Relaxed structures from a DFT study of cyclo[CCCH2CHCHCHCHCH] adsorbed on Si-terminated IrSi(011) (axes b < a < c)

They can include metastable forms and reference structures, such as a clean host or a free molecule. Learned potentials proposed many of the starting structures, and made any amorphous part.

A slab (C8H7Ir48Si48), relaxed in rev-vdW-DF2 with the first 48 atoms held:
111
Lattice="13.176 0 0 -5.5698 11.9409 0 0 0 25" pbc="T T F"
Si 6.923 2.416 6
Si -0.296 2.818 6
Si 2.237 5.401 6
Si 8.194 5.803 6
Si -2.449 8.386 6
Si 3.507 8.788 6
Si 6.04 11.371 6
Si -1.179 11.774 6
Ir 0.398 0.6 6.788
Ir 4.62 2.107 6.788
Ir 8.888 3.585 6.788
Ir -0.066 5.092 6.788
Ir 4.201 6.571 6.788
Ir 8.423 8.078 6.788
Ir -0.485 9.556 6.788
Ir 3.737 11.063 6.788
Ir 6.696 0.194 7.05
Ir 10.963 1.672 7.05
Ir 2.009 3.179 7.05
Ir 6.277 4.657 7.05
Ir -2.677 6.164 7.05
Ir 1.59 7.643 7.05
Ir 5.812 9.15 7.05
Ir -3.096 10.628 7.05
Si 2.703 0.961 7.837
Si 8.66 1.364 7.837
Si 11.193 3.947 7.837
Si 3.973 4.349 7.837
Si 6.506 6.932 7.837
Si -0.713 7.334 7.837
Si 1.82 9.917 7.837
Si 7.777 10.319 7.837
Si 12.434 0.724 8.916
Si 5.215 1.126 8.916
Si 7.747 3.709 8.916
Si 0.528 4.111 8.916
Si 3.061 6.694 8.916
Si 9.018 7.096 8.916
Si -1.625 9.68 8.916
Si 4.331 10.082 8.916
Ir 10.131 0.415 9.704
Ir 1.222 1.894 9.704
Ir 5.444 3.401 9.704
Ir 9.712 4.879 9.704
Ir 0.758 6.386 9.704
Ir 5.025 7.864 9.704
Ir -3.929 9.371 9.704
Ir 0.339 10.849 9.704
Ir 7.521 1.502 9.906
Ir -1.375 2.97 9.908
Ir 2.831 4.496 9.884
Ir 7.107 5.951 9.907
Ir -1.851 7.479 9.904
Ir 2.421 8.941 9.915
Ir 6.633 10.454 9.896
Ir -2.265 11.921 9.963
Si 3.497 2.295 10.679
Si 9.505 2.643 10.737
Si -1.169 5.254 10.718
Si 4.811 5.633 10.745
Si 7.316 8.245 10.706
Si 0.125 8.615 10.749
Si 2.63 11.224 10.73
Si -4.558 11.602 10.744
Si 0.123 2.088 11.918
Si 6.132 2.483 11.88
Si 8.575 5.077 11.868
Si 1.44 5.486 11.874
Si 3.884 8.083 11.884
Si -3.285 8.488 11.906
Si -0.795 11.054 11.865
Si 5.247 11.43 11.876
Ir 2.151 3.263 12.497
Ir -2.541 6.238 12.53
Ir 5.956 9.202 12.525
Ir 6.834 0.262 12.559
Ir 10.974 1.832 12.571
Ir 6.266 4.804 12.588
Ir 1.588 7.808 12.609
Ir 4.162 1.31 12.673
Ir 7.976 7.255 12.715
Ir -3.08 10.784 12.701
Ir 7.48 11.797 12.746
Ir 8.367 2.858 12.805
Ir -0.498 4.306 12.775
Ir 3.673 5.85 12.804
Ir -1.015 8.831 12.812
Ir 3.304 10.286 12.789
Si 9.092 0.622 13.402
Si 4.372 3.574 13.396
Si 10.35 4.03 13.398
Si -0.296 6.582 13.409
Si 5.657 7.012 13.412
Si 0.966 9.999 13.416
Si 1.85 1.089 13.602
Si 8.134 9.5 13.578
C -3.264 10.599 14.787
C -4.302 9.838 15.234
H -1.536 11.792 15.319
C 2.172 0.974 15.522
H 2.802 1.856 15.734
C -2.568 11.603 15.654
C 0.939 1.078 16.341
H 0.542 2.1 16.36
C 8.376 9.695 16.585
H -2.553 11.276 16.708
H 8.218 8.673 16.947
C 0.255 0.196 17.114
C 7.978 10.713 17.389
H 12.616 0.654 17.686
H 7.547 10.418 18.352

A slab (C8H7Ir48Si48), relaxed in rev-vdW-DF2 with the first 48 atoms held:
111
Lattice="13.176 0 0 -5.5698 11.9409 0 0 0 25" pbc="T T F"
Si 6.923 2.416 6
Si -0.296 2.818 6
Si 2.237 5.401 6
Si 8.194 5.803 6
Si -2.449 8.386 6
Si 3.507 8.788 6
Si 6.04 11.371 6
Si -1.179 11.774 6
Ir 0.398 0.6 6.788
Ir 4.62 2.107 6.788
Ir 8.888 3.585 6.788
Ir -0.066 5.092 6.788
Ir 4.201 6.571 6.788
Ir 8.423 8.078 6.788
Ir -0.485 9.556 6.788
Ir 3.737 11.063 6.788
Ir 6.696 0.194 7.05
Ir 10.963 1.672 7.05
Ir 2.009 3.179 7.05
Ir 6.277 4.657 7.05
Ir -2.677 6.164 7.05
Ir 1.59 7.643 7.05
Ir 5.812 9.15 7.05
Ir -3.096 10.628 7.05
Si 2.703 0.961 7.837
Si 8.66 1.364 7.837
Si 11.193 3.947 7.837
Si 3.973 4.349 7.837
Si 6.506 6.932 7.837
Si -0.713 7.334 7.837
Si 1.82 9.917 7.837
Si 7.777 10.319 7.837
Si 12.434 0.724 8.916
Si 5.215 1.126 8.916
Si 7.747 3.709 8.916
Si 0.528 4.111 8.916
Si 3.061 6.694 8.916
Si 9.018 7.096 8.916
Si -1.625 9.68 8.916
Si 4.331 10.082 8.916
Ir 10.131 0.415 9.704
Ir 1.222 1.894 9.704
Ir 5.444 3.401 9.704
Ir 9.712 4.879 9.704
Ir 0.758 6.386 9.704
Ir 5.025 7.864 9.704
Ir -3.929 9.371 9.704
Ir 0.339 10.849 9.704
Ir 3.317 0.004 9.916
Ir 7.524 1.504 9.913
Ir -1.373 2.985 9.918
Ir 2.84 4.493 9.923
Ir 7.114 5.97 9.918
Ir -1.851 7.471 9.913
Ir 2.429 8.945 9.927
Ir 6.643 10.463 9.919
Si 9.506 2.657 10.745
Si 4.794 5.653 10.745
Si 0.149 8.632 10.713
Si -4.551 11.615 10.738
Si 3.502 2.276 10.759
Si -1.185 5.265 10.75
Si 7.31 8.252 10.752
Si 2.622 11.234 10.766
Si 0.123 2.153 11.879
Si 6.132 2.5 11.88
Si 8.596 5.147 11.885
Si 1.464 5.486 11.851
Si 3.945 8.159 11.856
Si -3.238 8.463 11.879
Si -0.734 11.081 11.908
Si 5.258 11.478 11.891
Ir 6.846 0.291 12.611
Ir 10.98 1.881 12.603
Ir 2.168 3.284 12.625
Ir 6.218 4.884 12.551
Ir -2.512 6.255 12.627
Ir 1.66 7.875 12.578
Ir 5.977 9.262 12.625
Ir -3.06 10.814 12.568
Ir -1.003 8.816 12.71
Ir 4.204 1.345 12.823
Ir 8.352 2.911 12.791
Ir -0.465 4.344 12.781
Ir 8.01 7.329 12.815
Ir 3.321 10.323 12.815
Ir 7.499 11.847 12.801
Ir 3.61 5.894 13.085
Si 9.088 0.673 13.402
Si 1.867 1.06 13.415
Si 4.41 3.628 13.438
Si 10.35 4.058 13.413
Si 5.701 7.057 13.412
Si 8.241 9.619 13.419
Si -0.237 6.608 13.515
Si 0.941 10.014 13.59
C 2.501 6.696 14.619
C 1.183 7.162 14.675
C 1.1 9.629 15.505
C 3.496 6.921 15.67
C 0.758 8.154 15.771
C 2.47 10.11 15.772
H 2.531 11.202 15.824
H -0.334 8.093 15.901
H 3.95 5.996 16.038
C 3.654 9.466 16.013
H 0.377 10.284 16.021
C 3.986 8.078 16.207
H 4.488 10.14 16.241
H 1.217 7.829 16.721
H 4.841 7.937 16.878

A slab (C8H7Ir48Si48), relaxed in rev-vdW-DF2 with the first 48 atoms held:
111
Lattice="13.176 0 0 -5.5698 11.9409 0 0 0 25" pbc="T T F"
Si 6.923 2.416 6
Si -0.296 2.818 6
Si 2.237 5.401 6
Si 8.194 5.803 6
Si -2.449 8.386 6
Si 3.507 8.788 6
Si 6.04 11.371 6
Si -1.179 11.774 6
Ir 0.398 0.6 6.788
Ir 4.62 2.107 6.788
Ir 8.888 3.585 6.788
Ir -0.066 5.092 6.788
Ir 4.201 6.571 6.788
Ir 8.423 8.078 6.788
Ir -0.485 9.556 6.788
Ir 3.737 11.063 6.788
Ir 6.696 0.194 7.05
Ir 10.963 1.672 7.05
Ir 2.009 3.179 7.05
Ir 6.277 4.657 7.05
Ir -2.677 6.164 7.05
Ir 1.59 7.643 7.05
Ir 5.812 9.15 7.05
Ir -3.096 10.628 7.05
Si 2.703 0.961 7.837
Si 8.66 1.364 7.837
Si 11.193 3.947 7.837
Si 3.973 4.349 7.837
Si 6.506 6.932 7.837
Si -0.713 7.334 7.837
Si 1.82 9.917 7.837
Si 7.777 10.319 7.837
Si 12.434 0.724 8.916
Si 5.215 1.126 8.916
Si 7.747 3.709 8.916
Si 0.528 4.111 8.916
Si 3.061 6.694 8.916
Si 9.018 7.096 8.916
Si -1.625 9.68 8.916
Si 4.331 10.082 8.916
Ir 10.131 0.415 9.704
Ir 1.222 1.894 9.704
Ir 5.444 3.401 9.704
Ir 9.712 4.879 9.704
Ir 0.758 6.386 9.704
Ir 5.025 7.864 9.704
Ir -3.929 9.371 9.704
Ir 0.339 10.849 9.704
Ir 7.517 1.496 9.948
Ir -1.371 2.974 9.893
Ir 2.836 4.485 9.913
Ir 7.112 5.956 9.908
Ir -1.857 7.462 9.903
Ir 2.424 8.935 9.897
Ir 6.636 10.457 9.905
Ir -2.256 11.932 9.908
Si 3.507 2.268 10.739
Si 9.528 2.645 10.7
Si -1.174 5.25 10.744
Si 4.819 5.632 10.738
Si 7.312 8.236 10.732
Si 0.133 8.623 10.711
Si 2.63 11.221 10.73
Si -4.561 11.609 10.724
Si 0.114 2.137 11.873
Si 6.111 2.473 11.857
Si 8.587 5.115 11.88
Si 1.441 5.46 11.886
Si 3.892 8.089 11.875
Si -3.262 8.431 11.871
Si -0.743 11.053 11.911
Si 5.218 11.448 11.898
Ir 10.982 1.842 12.539
Ir 1.578 7.81 12.541
Ir -3.09 10.786 12.545
Ir 2.157 3.254 12.6
Ir 6.284 4.814 12.581
Ir -2.542 6.22 12.588
Ir 5.946 9.229 12.556
Ir 6.817 0.269 12.671
Ir 8.361 2.841 12.703
Ir -1.036 8.813 12.718
Ir 3.288 10.275 12.737
Ir 4.183 1.324 12.795
Ir -0.494 4.32 12.804
Ir 3.68 5.851 12.796
Ir 7.982 7.304 12.802
Ir 7.475 11.821 12.783
Si 1.844 1.032 13.406
Si 4.407 3.608 13.411
Si 10.33 3.99 13.409
Si -0.283 6.607 13.41
Si 5.652 7.015 13.406
Si 8.204 9.59 13.398
Si 9.167 0.638 13.557
Si 0.957 9.928 13.625
C 7.03 0.408 14.752
C 8.291 0.667 15.203
H 4.951 0.116 15.268
C 0.574 10.249 15.508
C 0.388 11.782 15.625
H -0.377 9.721 15.703
H 1.562 8.549 16.397
C 1.633 9.642 16.362
C 8.765 0.644 16.571
H 6.069 0.168 16.674
H 9.327 1.516 16.923
C 2.615 10.167 17.138
C 3.106 11.514 17.398
H 3.153 9.417 17.73
H 3.594 11.621 18.373

A slab (C8H7Ir48Si48), relaxed in rev-vdW-DF2 with the first 48 atoms held:
111
Lattice="13.176 0 0 -5.5698 11.9409 0 0 0 25" pbc="T T F"
Si 6.923 2.416 6
Si -0.296 2.818 6
Si 2.237 5.401 6
Si 8.194 5.803 6
Si -2.449 8.386 6
Si 3.507 8.788 6
Si 6.04 11.371 6
Si -1.179 11.774 6
Ir 0.398 0.6 6.788
Ir 4.62 2.107 6.788
Ir 8.888 3.585 6.788
Ir -0.066 5.092 6.788
Ir 4.201 6.571 6.788
Ir 8.423 8.078 6.788
Ir -0.485 9.556 6.788
Ir 3.737 11.063 6.788
Ir 6.696 0.194 7.05
Ir 10.963 1.672 7.05
Ir 2.009 3.179 7.05
Ir 6.277 4.657 7.05
Ir -2.677 6.164 7.05
Ir 1.59 7.643 7.05
Ir 5.812 9.15 7.05
Ir -3.096 10.628 7.05
Si 2.703 0.961 7.837
Si 8.66 1.364 7.837
Si 11.193 3.947 7.837
Si 3.973 4.349 7.837
Si 6.506 6.932 7.837
Si -0.713 7.334 7.837
Si 1.82 9.917 7.837
Si 7.777 10.319 7.837
Si 12.434 0.724 8.916
Si 5.215 1.126 8.916
Si 7.747 3.709 8.916
Si 0.528 4.111 8.916
Si 3.061 6.694 8.916
Si 9.018 7.096 8.916
Si -1.625 9.68 8.916
Si 4.331 10.082 8.916
Ir 10.131 0.415 9.704
Ir 1.222 1.894 9.704
Ir 5.444 3.401 9.704
Ir 9.712 4.879 9.704
Ir 0.758 6.386 9.704
Ir 5.025 7.864 9.704
Ir -3.929 9.371 9.704
Ir 0.339 10.849 9.704
Ir 7.526 1.506 9.914
Ir -1.373 2.989 9.917
Ir 2.84 4.478 9.898
Ir 7.115 5.97 9.911
Ir -1.844 7.484 9.925
Ir 2.429 8.957 9.916
Ir 6.633 10.453 9.91
Ir -2.272 11.914 9.924
Si 9.509 2.654 10.738
Si 4.803 5.645 10.726
Si 7.306 8.253 10.743
Si 0.102 8.651 10.741
Si 2.628 11.242 10.749
Si -4.549 11.616 10.714
Si 3.563 2.219 10.842
Si -1.184 5.265 10.752
Si -0.762 11.241 11.849
Si 0.136 2.129 11.893
Si 6.109 2.495 11.911
Si 8.61 5.126 11.866
Si 1.434 5.49 11.865
Si 3.92 8.139 11.88
Si -3.224 8.501 11.853
Si 5.272 11.452 11.882
Ir 2.183 3.278 12.533
Ir 1.536 7.866 12.538
Ir 6.886 0.319 12.628
Ir 11.003 1.863 12.577
Ir 6.276 4.857 12.552
Ir -2.524 6.279 12.605
Ir 5.992 9.24 12.632
Ir -3.006 10.894 12.659
Ir 7.507 11.801 12.727
Ir 8.379 2.897 12.795
Ir -0.483 4.336 12.809
Ir 3.655 5.904 12.786
Ir 8.019 7.304 12.761
Ir 3.34 10.313 12.807
Ir 4.231 1.378 13.143
Ir -1.057 8.922 13.051
Si 1.019 10.045 13.342
Si 9.141 0.665 13.425
Si 4.382 3.709 13.417
Si 10.355 4.054 13.406
Si -0.3 6.639 13.432
Si 5.669 7.037 13.406
Si 8.262 9.55 13.524
Si 1.781 1.124 13.595
C -2.157 9.972 14.501
C -3.55 10.016 14.768
C 4.522 0.301 15.243
C 3.563 1.308 15.42
H 5.545 0.615 15.473
C 2.051 1.171 15.495
H -0.277 10.274 15.532
C -1.266 10.752 15.477
H 3.942 2.263 15.79
H 1.645 2.13 15.851
C -4.118 10.691 15.95
C 1.464 0.055 16.284
H -1.702 10.65 16.489
H 8.489 10.012 16.597
H 0.919 0.341 17.189

A slab (C8H7Ir48Si48), relaxed in rev-vdW-DF2 with the first 48 atoms held:
111
Lattice="13.176 0 0 -5.5698 11.9409 0 0 0 25" pbc="T T F"
Si 6.923 2.416 6
Si -0.296 2.818 6
Si 2.237 5.401 6
Si 8.194 5.803 6
Si -2.449 8.386 6
Si 3.507 8.788 6
Si 6.04 11.371 6
Si -1.179 11.774 6
Ir 0.398 0.6 6.788
Ir 4.62 2.107 6.788
Ir 8.888 3.585 6.788
Ir -0.066 5.092 6.788
Ir 4.201 6.571 6.788
Ir 8.423 8.078 6.788
Ir -0.485 9.556 6.788
Ir 3.737 11.063 6.788
Ir 6.696 0.194 7.05
Ir 10.963 1.672 7.05
Ir 2.009 3.179 7.05
Ir 6.277 4.657 7.05
Ir -2.677 6.164 7.05
Ir 1.59 7.643 7.05
Ir 5.812 9.15 7.05
Ir -3.096 10.628 7.05
Si 2.703 0.961 7.837
Si 8.66 1.364 7.837
Si 11.193 3.947 7.837
Si 3.973 4.349 7.837
Si 6.506 6.932 7.837
Si -0.713 7.334 7.837
Si 1.82 9.917 7.837
Si 7.777 10.319 7.837
Si 12.434 0.724 8.916
Si 5.215 1.126 8.916
Si 7.747 3.709 8.916
Si 0.528 4.111 8.916
Si 3.061 6.694 8.916
Si 9.018 7.096 8.916
Si -1.625 9.68 8.916
Si 4.331 10.082 8.916
Ir 10.131 0.415 9.704
Ir 1.222 1.894 9.704
Ir 5.444 3.401 9.704
Ir 9.712 4.879 9.704
Ir 0.758 6.386 9.704
Ir 5.025 7.864 9.704
Ir -3.929 9.371 9.704
Ir 0.339 10.849 9.704
Ir 7.519 1.503 9.907
Ir -1.372 2.977 9.907
Ir 7.118 5.959 9.891
Ir -1.85 7.471 9.913
Ir 2.428 8.943 9.911
Ir 6.639 10.454 9.912
Ir -2.264 11.918 9.899
Ir 2.838 4.491 9.951
Si 3.515 2.269 10.712
Si 9.502 2.653 10.72
Si -1.178 5.254 10.738
Si 4.837 5.636 10.713
Si 7.316 8.236 10.747
Si 0.135 8.616 10.738
Si 2.629 11.224 10.736
Si -4.551 11.604 10.731
Si 0.141 2.093 11.901
Si 6.093 2.49 11.906
Si 8.601 5.117 11.875
Si 1.427 5.479 11.854
Si 3.909 8.092 11.89
Si -3.245 8.442 11.886
Si -0.785 11.066 11.87
Si 5.243 11.417 11.877
Ir 10.974 1.829 12.54
Ir 6.294 4.818 12.517
Ir 6.837 0.272 12.56
Ir 2.118 3.28 12.599
Ir -2.53 6.237 12.6
Ir 1.605 7.803 12.586
Ir 5.957 9.209 12.595
Ir -3.099 10.783 12.558
Ir 4.157 1.306 12.707
Ir 3.68 5.809 12.736
Ir 8.361 2.86 12.778
Ir -0.505 4.314 12.794
Ir 7.996 7.295 12.805
Ir -1.001 8.837 12.798
Ir 3.304 10.286 12.802
Ir 7.475 11.807 12.76
Si 9.094 0.632 13.395
Si 10.337 4.011 13.405
Si -0.28 6.597 13.409
Si 5.649 6.971 13.405
Si 8.213 9.582 13.418
Si 0.972 10.003 13.407
Si 1.866 0.971 13.596
Si 4.446 3.563 13.595
C 1.873 3.178 14.688
C 1.869 1.918 15.194
C 2.156 4.37 15.488
C 4.544 3.638 15.556
H 5.496 4.169 15.722
H 1.365 5.1 15.69
C 3.416 4.56 15.936
C 4.673 2.292 16.219
H 5.716 1.978 16.334
H 3.659 5.458 16.513
C 2.237 1.557 16.603
C 3.747 1.431 16.684
H 1.777 0.602 16.9
H 4.124 0.507 17.13
H 1.87 2.327 17.303
